Relaxed structures from a DFT study of S on W's site at the coherent twin boundary on (112) in W (Im-3m)

They can include metastable forms and reference structures, such as a clean host or a free molecule. Learned potentials proposed many of the starting structures, and made any amorphous part.

A guest at one site (SW167), relaxed in r2SCAN with the slip held:
168
Lattice="0 -8.9631 0 8.2331 4.4815 0 0 0 36.4246" pbc="T T T"
W 0.926 -6.72 1.226
W 3.67 -6.72 1.22
W 0.927 -2.238 1.226
W 3.669 -2.24 1.223
W 6.416 -2.242 1.226
W 6.417 2.245 1.221
W 0.011 -4.477 2.513
W 2.755 -4.478 2.519
W 5.501 -4.476 2.521
W 0.019 0.003 2.527
W 2.754 0.003 2.514
W 5.501 0 2.52
W 1.842 -6.716 3.821
W 1.847 -2.231 3.824
W 4.586 -2.241 3.812
W 7.333 -2.238 3.814
W 4.593 2.25 3.802
W 7.33 2.249 3.811
W 0.922 -4.468 5.093
W 3.672 -4.49 5.1
W 6.423 -4.468 5.104
W 0.952 0.016 5.148
W 3.697 0.032 5.082
W 6.424 0.006 5.095
W 2.736 -6.707 6.391
W 2.738 -2.226 6.414
W 5.469 -2.228 6.394
W 8.224 -2.203 6.403
W 8.191 2.222 6.396
W 5.473 2.252 6.398
W 1.829 -4.476 7.642
S 1.586 -0.435 7.613
W 4.539 0.014 7.646
W 4.595 -4.466 7.655
W 7.339 -4.461 7.659
W 7.255 0.011 7.662
W 0.875 -6.652 9.034
W 3.632 -6.67 9
W 0.858 -2.31 9.033
W 3.674 -2.277 9.044
W 6.378 -2.234 9.032
W 6.357 2.265 9.035
W 1.847 0.019 10.242
W 1.827 -4.49 10.391
W 4.563 -4.472 10.393
W 7.316 -4.474 10.388
W 4.581 0.004 10.37
W 7.323 0.009 10.401
W 2.742 -6.731 11.642
W 0 -2.232 11.646
W 2.734 -2.236 11.643
W 8.23 -2.247 11.645
W 5.488 -2.238 11.657
W 5.484 2.242 11.653
W 3.663 -4.483 12.946
W 0.926 0 12.909
W 3.658 -0.003 12.915
W 6.413 -0.001 12.949
W 0.923 -4.485 12.95
W 6.409 -4.484 12.951
W 1.841 -6.728 14.227
W 1.838 -2.241 14.227
W 4.582 -2.241 14.232
W 7.329 -2.247 14.234
W 4.582 2.234 14.233
W 7.328 2.239 14.235
W 0.006 -4.487 15.531
W 2.75 -4.486 15.528
W 5.494 -4.487 15.527
W 0.009 -0.005 15.524
W 2.747 -0.006 15.522
W 5.491 -0.005 15.522
W 0.92 -6.729 16.823
W 3.664 -6.729 16.823
W 0.92 -2.246 16.823
W 3.664 -2.246 16.823
W 6.409 -2.247 16.824
W 6.41 2.235 16.824
W 1.834 -4.487 18.12
W 4.578 -4.487 18.12
W 7.322 -4.487 18.118
W 1.835 -0.005 18.117
W 4.577 -0.005 18.118
W 7.321 -0.005 18.118
W 0.003 -6.727 19.416
W 2.747 -6.728 19.416
W 0.003 -2.245 19.416
W 2.747 -2.245 19.415
W 5.491 -2.245 19.416
W 5.491 2.236 19.416
W 0.914 -4.484 20.711
W 3.658 -4.484 20.711
W 6.403 -4.484 20.712
W 0.914 -0.003 20.712
W 3.658 -0.003 20.711
W 6.403 -0.003 20.712
W 1.825 -6.722 22.009
W 1.825 -2.241 22.009
W 4.569 -2.241 22.008
W 7.314 -2.241 22.009
W 4.569 2.241 22.008
W 7.314 2.24 22.009
W 2.734 -4.478 23.297
W 5.478 -4.478 23.296
W 8.223 -4.478 23.297
W 2.734 0.003 23.297
W 5.478 0.003 23.297
W 8.222 0.003 23.297
W 0.913 -6.715 24.598
W 3.657 -6.715 24.598
W 0.913 -2.234 24.598
W 3.657 -2.234 24.598
W 6.401 -2.234 24.598
W 6.401 2.248 24.598
W 1.818 -4.47 25.864
W 4.562 -4.47 25.865
W 7.307 -4.47 25.864
W 1.818 0.012 25.864
W 4.562 0.012 25.864
W 7.306 0.012 25.864
W 0 -6.702 27.236
W 2.744 -6.701 27.236
W 0 -2.219 27.236
W 2.744 -2.22 27.236
W 5.49 -2.22 27.236
W 5.49 2.261 27.236
W 1.821 -4.469 28.607
W 4.566 -4.469 28.607
W 7.31 -4.469 28.607
W 1.821 0.012 28.607
W 4.566 0.012 28.606
W 7.311 0.012 28.607
W 0.916 -6.714 29.873
W 3.66 -6.715 29.873
W 0.916 -2.233 29.873
W 3.661 -2.233 29.873
W 6.405 -2.232 29.872
W 6.404 2.248 29.873
W 2.738 -4.477 31.175
W 5.482 -4.477 31.174
W 8.227 -4.477 31.174
W 2.738 0.005 31.174
W 5.481 0.005 31.174
W 8.226 0.004 31.174
W 1.828 -6.72 32.462
W 1.828 -2.239 32.462
W 4.574 -2.239 32.463
W 7.317 -2.238 32.462
W 4.573 2.243 32.463
W 7.318 2.243 32.462
W 0.919 -4.481 33.76
W 3.662 -4.481 33.759
W 6.408 -4.482 33.76
W 0.918 0.001 33.76
W 3.662 0.001 33.76
W 6.408 0.001 33.759
W 0.007 -6.722 35.056
W 2.752 -6.723 35.056
W 0.008 -2.241 35.055
W 2.751 -2.24 35.056
W 5.496 -2.241 35.056
W 5.496 2.241 35.054
W 1.839 -4.481 36.352
W 4.584 -4.481 36.353
W 7.328 -4.482 36.354
W 1.838 0 36.354
W 4.584 0 36.353
W 7.328 0.001 36.35

A guest at one site (SW167), relaxed in r2SCAN with the slip held:
168
Lattice="0 -8.9631 0 8.2331 4.4815 0 0 0 36.4246" pbc="T T T"
W 0.914 -6.722 1.208
W 3.647 -6.722 1.218
W 0.909 -2.24 1.216
W 3.653 -2.24 1.219
W 6.405 -2.24 1.229
W 6.396 2.242 1.209
W 0.009 -4.481 2.509
W 2.749 -4.484 2.501
W 5.484 -4.487 2.495
W 0.009 0.001 2.509
W 2.749 0.004 2.501
W 5.484 0.007 2.495
W 1.83 -6.722 3.823
W 1.839 -2.24 3.812
W 4.585 -2.24 3.804
W 7.315 -2.24 3.783
W 4.586 2.242 3.803
W 7.321 2.242 3.792
W 0.942 -4.469 5.09
W 3.678 -4.484 5.086
W 6.421 -4.5 5.051
W 0.942 -0.011 5.09
W 3.678 0.004 5.086
W 6.421 0.02 5.051
W 2.773 -6.722 6.393
W 0.03 -2.24 6.382
W 2.789 -2.24 6.39
W 5.536 -2.24 6.377
W 5.5 2.242 6.396
S 7.953 -2.24 6.895
W 1.927 -4.453 7.642
W 7.387 -4.481 7.637
W 1.927 -0.027 7.642
W 7.387 0.001 7.637
W 4.649 -4.472 7.655
W 4.649 -0.008 7.655
W 0.941 -6.722 9.025
W 3.666 -6.722 9.026
W 0.909 -2.24 9.033
W 3.653 -2.24 9.035
W 6.411 2.242 9.019
W 6.362 -2.24 9.087
W 1.814 -4.483 10.39
W 4.553 -4.49 10.396
W 7.306 -4.48 10.382
W 1.814 0.003 10.39
W 4.553 0.01 10.396
W 7.306 0 10.382
W 2.729 -6.722 11.66
W 2.73 -2.24 11.66
W 5.477 -2.24 11.652
W 8.219 -2.24 11.657
W 5.481 2.242 11.655
W 8.217 2.242 11.653
W 0.912 -4.482 12.954
W 3.657 -4.479 12.957
W 6.402 -4.479 12.955
W 0.912 0.002 12.954
W 3.657 -0.001 12.957
W 6.402 -0.001 12.955
W 1.827 -6.722 14.242
W 1.826 -2.24 14.244
W 4.571 -2.24 14.249
W 7.315 -2.24 14.242
W 4.571 2.242 14.244
W 7.317 2.242 14.243
W 2.741 -4.482 15.54
W 5.486 -4.481 15.54
W 8.23 -4.481 15.539
W 2.741 0.002 15.54
W 5.486 0.001 15.54
W 8.23 0.001 15.539
W 0.911 -6.722 16.835
W 3.656 -6.722 16.835
W 0.912 -2.24 16.835
W 3.656 -2.24 16.833
W 6.401 -2.24 16.837
W 6.4 2.242 16.835
W 1.829 -4.481 18.129
W 4.573 -4.481 18.129
W 7.317 -4.481 18.13
W 1.829 0.001 18.129
W 4.573 0.001 18.129
W 7.317 0.001 18.13
W 0.002 -6.722 19.424
W 2.745 -6.722 19.425
W 0.001 -2.24 19.424
W 2.746 -2.24 19.425
W 5.49 -2.24 19.423
W 5.49 2.242 19.424
W 0.917 -4.481 20.719
W 3.661 -4.481 20.72
W 6.406 -4.481 20.719
W 0.917 0.001 20.719
W 3.661 0.001 20.72
W 6.406 0.001 20.719
W 1.832 -6.722 22.015
W 1.832 -2.24 22.015
W 4.576 -2.24 22.017
W 7.32 -2.24 22.016
W 4.576 2.242 22.016
W 7.32 2.242 22.015
W 0.002 -4.481 23.303
W 2.747 -4.481 23.302
W 5.491 -4.481 23.303
W 0.002 0.001 23.303
W 2.747 0.001 23.302
W 5.491 0.001 23.303
W 0.932 -6.722 24.602
W 3.677 -6.722 24.602
W 0.932 -2.24 24.602
W 3.677 -2.24 24.602
W 6.421 -2.24 24.603
W 6.421 2.242 24.603
W 1.846 -4.481 25.866
W 4.589 -4.481 25.867
W 7.334 -4.481 25.868
W 1.846 0.001 25.866
W 4.589 0.001 25.867
W 7.334 0.001 25.868
W 0.037 -6.722 27.234
W 2.781 -6.722 27.235
W 0.039 -2.24 27.236
W 2.781 -2.24 27.234
W 5.526 -2.24 27.236
W 5.526 2.242 27.236
W 1.822 -4.481 28.606
W 4.568 -4.481 28.607
W 7.311 -4.481 28.608
W 1.822 0.001 28.606
W 4.568 0.001 28.607
W 7.311 0.001 28.608
W 0.912 -6.722 29.87
W 3.655 -6.722 29.87
W 0.911 -2.24 29.869
W 3.655 -2.24 29.87
W 6.4 -2.24 29.87
W 6.4 2.242 29.87
W 2.725 -4.48 31.169
W 5.469 -4.481 31.169
W 8.213 -4.481 31.169
W 2.725 0 31.169
W 5.469 0.001 31.169
W 8.213 0.001 31.169
W 1.81 -6.722 32.457
W 1.81 -2.24 32.457
W 4.556 -2.24 32.458
W 7.3 -2.24 32.456
W 4.555 2.242 32.457
W 7.3 2.242 32.457
W 0.9 -4.481 33.753
W 3.644 -4.481 33.752
W 6.389 -4.482 33.751
W 0.9 0.001 33.753
W 3.644 0.001 33.752
W 6.389 0.002 33.751
W 2.733 -6.722 35.049
W 2.73 -2.24 35.049
W 5.475 -2.24 35.049
W 5.474 2.242 35.048
W 8.217 -2.24 35.052
W 8.221 2.242 35.05
W 1.822 -4.48 36.341
W 4.567 -4.476 36.341
W 7.312 -4.48 36.345
W 1.822 0 36.341
W 4.567 -0.004 36.341
W 7.312 0 36.345

A guest at one site (SW167), relaxed in r2SCAN with the slip held:
168
Lattice="0 -8.9631 0 8.2331 4.4815 0 0 0 36.4246" pbc="T T T"
W 3.67 -6.722 1.22
W 0.923 -2.241 1.208
W 3.682 -2.241 1.215
W 6.427 -2.241 1.209
W 6.388 2.241 1.213
S 0.651 -6.722 1.592
W 0.013 -4.483 2.497
W 2.787 -4.462 2.498
W 5.512 -4.475 2.506
W 0.013 0.001 2.497
W 2.787 -0.02 2.498
W 5.512 -0.007 2.506
W 1.836 -6.722 3.787
W 1.839 -2.241 3.801
W 4.575 -2.241 3.802
W 7.304 -2.241 3.847
W 4.584 2.241 3.793
W 7.33 2.241 3.793
W 0.931 -4.478 5.08
W 3.674 -4.482 5.09
W 6.416 -4.488 5.092
W 0.931 -0.003 5.08
W 3.674 0 5.09
W 6.416 0.006 5.092
W 0.001 -6.722 6.395
W 2.744 -6.722 6.38
W 0.004 -2.241 6.383
W 2.747 -2.241 6.388
W 5.49 -2.241 6.385
W 5.493 2.241 6.379
W 1.838 -4.481 7.647
W 4.581 -4.484 7.649
W 1.838 -0.001 7.647
W 4.581 0.002 7.649
W 7.327 -4.481 7.651
W 7.327 0 7.651
W 0.903 -6.722 9.019
W 3.648 -6.722 9.02
W 0.905 -2.241 9.019
W 3.649 -2.241 9.02
W 6.393 -2.241 9.021
W 6.391 2.241 9.023
W 1.836 -4.481 10.39
W 4.58 -4.481 10.393
W 7.325 -4.482 10.391
W 1.836 -0.001 10.39
W 4.58 0 10.393
W 7.325 0 10.391
W 0 -6.722 11.655
W 2.744 -6.722 11.655
W 0.001 -2.241 11.656
W 2.744 -2.241 11.656
W 5.489 -2.241 11.656
W 5.489 2.241 11.655
W 0.927 -4.482 12.956
W 3.671 -4.481 12.955
W 6.416 -4.482 12.956
W 0.927 0 12.956
W 3.671 0 12.955
W 6.416 0 12.956
W 1.838 -6.722 14.242
W 1.838 -2.241 14.243
W 4.582 -2.241 14.243
W 7.326 -2.241 14.243
W 4.582 2.241 14.243
W 7.326 2.241 14.243
W 0.005 -4.482 15.539
W 2.749 -4.481 15.539
W 5.493 -4.481 15.539
W 0.005 0 15.539
W 2.749 0 15.539
W 5.493 0 15.539
W 0.917 -6.722 16.834
W 3.661 -6.722 16.834
W 0.917 -2.241 16.834
W 3.661 -2.241 16.835
W 6.406 -2.241 16.835
W 6.406 2.241 16.834
W 1.83 -4.482 18.13
W 4.575 -4.482 18.13
W 7.319 -4.481 18.13
W 1.83 0 18.13
W 4.575 0 18.13
W 7.319 0 18.13
W 2.743 -6.722 19.425
W -0.001 -2.241 19.425
W 2.743 -2.241 19.425
W 5.488 -2.241 19.425
W 8.232 -2.241 19.425
W 5.488 2.241 19.425
W 0.911 -4.481 20.72
W 3.655 -4.481 20.72
W 6.4 -4.482 20.72
W 0.911 0 20.72
W 3.655 0 20.72
W 6.4 0 20.72
W 1.822 -6.722 22.017
W 1.822 -2.241 22.016
W 4.567 -2.241 22.017
W 7.311 -2.241 22.017
W 4.567 2.241 22.017
W 7.311 2.241 22.017
W 2.732 -4.482 23.304
W 5.477 -4.481 23.303
W 8.221 -4.481 23.303
W 2.732 0 23.304
W 5.477 0 23.303
W 8.221 0 23.303
W 0.913 -6.722 24.605
W 3.658 -6.722 24.603
W 0.914 -2.241 24.604
W 3.658 -2.241 24.604
W 6.403 -2.241 24.604
W 6.403 2.241 24.604
W 1.82 -4.482 25.868
W 4.565 -4.482 25.867
W 7.309 -4.482 25.868
W 1.82 0 25.868
W 4.565 0 25.867
W 7.309 0 25.868
W 0.012 -6.722 27.241
W 2.754 -6.722 27.238
W 0.01 -2.241 27.241
W 2.756 -2.241 27.24
W 5.502 -2.241 27.241
W 5.499 2.241 27.238
W 1.826 -4.482 28.61
W 4.57 -4.481 28.606
W 7.317 -4.483 28.608
W 1.826 0 28.61
W 4.57 0 28.606
W 7.317 0.002 28.608
W 0.913 -6.722 29.877
W 3.663 -6.722 29.875
W 0.919 -2.241 29.877
W 3.661 -2.241 29.875
W 6.405 -2.241 29.876
W 6.406 2.241 29.875
W 2.738 -4.481 31.171
W 5.484 -4.477 31.172
W 8.228 -4.48 31.177
W 2.738 -0.001 31.171
W 5.484 -0.005 31.172
W 8.228 -0.001 31.177
W 1.829 -6.722 32.456
W 1.824 -2.241 32.466
W 4.567 -2.241 32.467
W 7.32 -2.241 32.478
W 4.562 2.241 32.465
W 7.312 2.241 32.456
W 3.66 -4.484 33.75
W 6.396 -4.487 33.746
W 3.66 0.002 33.75
W 6.396 0.006 33.746
W 0.919 -4.482 33.76
W 0.919 0.001 33.76
W 8.225 -2.241 35.045
W 5.493 2.241 35.048
W 8.223 2.241 35.042
W 2.739 -6.722 35.062
W 2.738 -2.241 35.065
W 5.49 -2.241 35.054
W 1.832 -4.469 36.345
W 4.568 -4.483 36.34
W 7.314 -4.5 36.31
W 1.832 -0.012 36.345
W 4.568 0.002 36.34
W 7.314 0.019 36.31

A guest at one site (SW167), relaxed in r2SCAN with the slip held:
168
Lattice="0 -8.9631 0 8.2331 4.4815 0 0 0 36.4246" pbc="T T T"
W 0.911 -6.708 1.207
W 3.658 -6.727 1.201
W 0.921 -2.238 1.201
W 3.701 -2.239 1.231
W 6.424 -2.245 1.209
W 6.415 2.255 1.212
W 0.005 -8.942 2.534
W 0.01 -4.487 2.49
W 2.755 -4.476 2.501
W 5.486 -4.482 2.494
W 2.745 -0.002 2.503
W 5.496 0.006 2.495
W 1.839 -6.718 3.789
W 1.836 -2.236 3.788
W 4.589 -2.241 3.802
W 7.322 -2.236 3.806
W 4.584 2.249 3.795
W 7.328 2.242 3.798
W 0.928 -4.478 5.076
W 3.673 -4.478 5.083
W 6.418 -4.481 5.08
W 0.923 0.003 5.092
W 3.667 0.003 5.061
W 6.416 0.006 5.072
W 2.743 -6.719 6.375
W 0 -2.239 6.383
W 2.743 -2.238 6.377
W 5.486 -2.235 6.384
W 8.232 -2.237 6.384
W 5.487 2.24 6.379
W 1.836 -4.48 7.641
W 4.58 -4.479 7.644
W 7.322 -4.481 7.645
W 1.841 0.001 7.639
W 4.578 0.001 7.644
W 7.326 0.002 7.645
W 0.904 -6.724 9.015
W 3.647 -6.723 9.016
W 0.904 -2.24 9.015
W 3.647 -2.241 9.016
W 6.392 -2.24 9.016
W 6.391 2.24 9.014
W 1.838 -4.482 10.385
W 4.582 -4.482 10.385
W 7.326 -4.482 10.387
W 1.838 0 10.384
W 4.583 0 10.385
W 7.328 0 10.386
W 0.001 -6.722 11.649
W 2.746 -6.723 11.65
W 0.001 -2.241 11.649
W 2.746 -2.241 11.65
W 5.49 -2.241 11.65
W 5.49 2.241 11.65
W 3.672 0 12.95
W 0.928 -4.482 12.95
W 3.671 -4.482 12.95
W 6.416 -4.482 12.95
W 0.928 0 12.95
W 6.416 0 12.951
W 1.838 -6.722 14.237
W 1.838 -2.241 14.237
W 4.582 -2.241 14.237
W 7.327 -2.241 14.237
W 4.582 2.241 14.237
W 7.327 2.24 14.237
W 0.005 -4.482 15.533
W 2.749 -4.482 15.534
W 5.493 -4.482 15.534
W 0.005 0 15.533
W 2.749 0 15.533
W 5.494 0 15.533
W 0.917 -6.723 16.829
W 3.661 -6.723 16.829
W 0.917 -2.241 16.828
W 3.661 -2.241 16.828
W 6.405 -2.241 16.829
W 6.405 2.241 16.829
W 1.83 -4.482 18.124
W 4.574 -4.482 18.124
W 7.318 -4.482 18.124
W 1.83 0 18.124
W 4.574 0 18.124
W 7.318 0 18.124
W 2.743 -6.722 19.419
W 2.743 -2.241 19.419
W 5.487 -2.241 19.419
W 8.231 -2.241 19.419
W 5.487 2.241 19.419
W 8.231 2.241 19.419
W 0.91 -4.481 20.714
W 3.655 -4.482 20.714
W 6.399 -4.482 20.714
W 0.91 0 20.714
W 3.655 0 20.714
W 6.399 0 20.714
W 1.822 -6.722 22.01
W 1.822 -2.241 22.01
W 4.566 -2.241 22.01
W 7.31 -2.241 22.01
W 4.566 2.241 22.01
W 7.31 2.241 22.01
W 2.732 -4.481 23.297
W 5.476 -4.481 23.297
W 8.22 -4.481 23.298
W 2.732 0 23.297
W 5.476 0 23.297
W 8.221 0 23.297
W 0.914 -6.722 24.598
W 3.658 -6.722 24.597
W 0.913 -2.24 24.598
W 3.658 -2.241 24.598
W 6.403 -2.24 24.597
W 6.402 2.241 24.598
W 1.82 -4.481 25.861
W 4.564 -4.481 25.862
W 7.31 -4.481 25.863
W 1.821 0.001 25.861
W 4.565 0 25.862
W 7.309 0 25.862
W 0.012 -6.721 27.232
W 2.756 -6.723 27.233
W 0.012 -2.24 27.232
W 2.756 -2.24 27.234
W 5.501 -2.24 27.232
W 5.499 2.241 27.23
W 1.83 -4.478 28.605
W 4.573 -4.479 28.603
W 7.317 -4.479 28.604
W 1.823 0.002 28.608
W 4.572 0.003 28.605
W 7.317 0.004 28.602
W 0.922 -6.717 29.87
W 3.666 -6.718 29.866
W 0.922 -2.236 29.869
W 3.665 -2.236 29.867
W 6.41 -2.238 29.87
W 6.412 2.246 29.866
W 2.739 -4.477 31.173
W 5.481 -4.473 31.173
W 8.228 -4.476 31.174
W 2.738 0.005 31.165
W 5.481 0.002 31.169
W 8.229 0.005 31.164
W 4.579 2.25 32.443
W 7.314 2.247 32.446
W 1.83 -6.719 32.461
W 1.835 -2.232 32.459
W 4.573 -2.239 32.453
W 7.317 -2.235 32.451
W 0.91 -4.472 33.744
W 3.692 0.023 33.736
W 6.413 0.003 33.742
W 3.654 -4.486 33.761
W 6.405 -4.471 33.757
W 0.919 0.007 33.761
W 2.748 -6.71 35.035
W 5.48 -2.234 35.046
W 8.229 -2.197 35.041
W 5.478 2.246 35.046
W 8.199 2.212 35.022
W 2.745 -2.234 35.052
S 1.563 -0.341 36.151
W 1.837 -4.477 36.34
W 4.587 -4.477 36.338
W 7.337 -4.475 36.339
W 4.579 0 36.337
W 7.293 0.008 36.335
